Relaxed point defects in Ag3VO4 (C2/c)

Each is one defect in a periodic cell, named by the atoms that it adds and removes. Nearby atoms may have rearranged, and its site needn't be the most stable one. Unless it was free, the lattice is the bulk crystal's, which may come from another functional.

One interstitial Li atom (Ag18LiO24V6), relaxed in r2SCAN with the lattice free:
49
Lattice="-4.9071 7.4874 -0.0122 -0.2075 -15.1278 0.0897 -14.2202 14.8553 9.2511" pbc="T T T"
Ag -4.928 4.999 0.06
O -1.419 -0.719 0.793
Ag -3.201 -7.913 0.899
Ag -2.867 -2.563 0.888
O -1.572 -5.968 0.984
Ag -4.413 -4.775 1.045
O -6.452 -3.513 0.968
Ag -3.003 2.24 0.951
O -4.781 -1.453 1.921
O -4.8 3.501 2.012
O -4.785 -6.681 2.268
V -6.127 -2.487 2.323
V -6.177 2.511 2.338
V -6.266 -7.579 2.387
O -7.51 -1.533 2.687
O -7.553 3.518 2.668
O -7.372 8.611 2.698
O -6.12 -8.694 3.675
O -5.776 -3.517 3.658
Ag -9.207 -2.929 3.73
O -5.931 1.482 3.711
Ag -9.133 7.101 3.717
Ag -9.15 1.936 4.003
Ag -7.286 4.81 4.622
Ag -7.326 -5.211 4.668
Ag -12.065 7.334 4.715
Ag -10.157 10.197 5.344
O -8.565 -1.775 5.494
Ag -10.183 5.004 5.477
Ag -10.413 -0.093 5.565
O -8.628 8.174 5.553
O -13.344 10.497 5.697
O -11.964 3.582 6.531
O -12.105 -1.497 6.624
V -13.275 4.677 6.842
V -13.269 14.63 6.882
O -11.882 8.445 7.024
O -14.737 3.789 7.12
V -13.247 9.511 7.107
O -14.67 13.654 7.233
O -14.69 8.584 7.325
Li -16.28 14.342 8.088
O -12.913 5.695 8.175
Ag -15.033 16.872 8.176
O -13.186 0.516 8.338
Ag -16.435 4.903 8.421
Ag -16.438 9.984 8.404
O -13.059 10.603 8.427
Ag -14.549 7.131 9.194
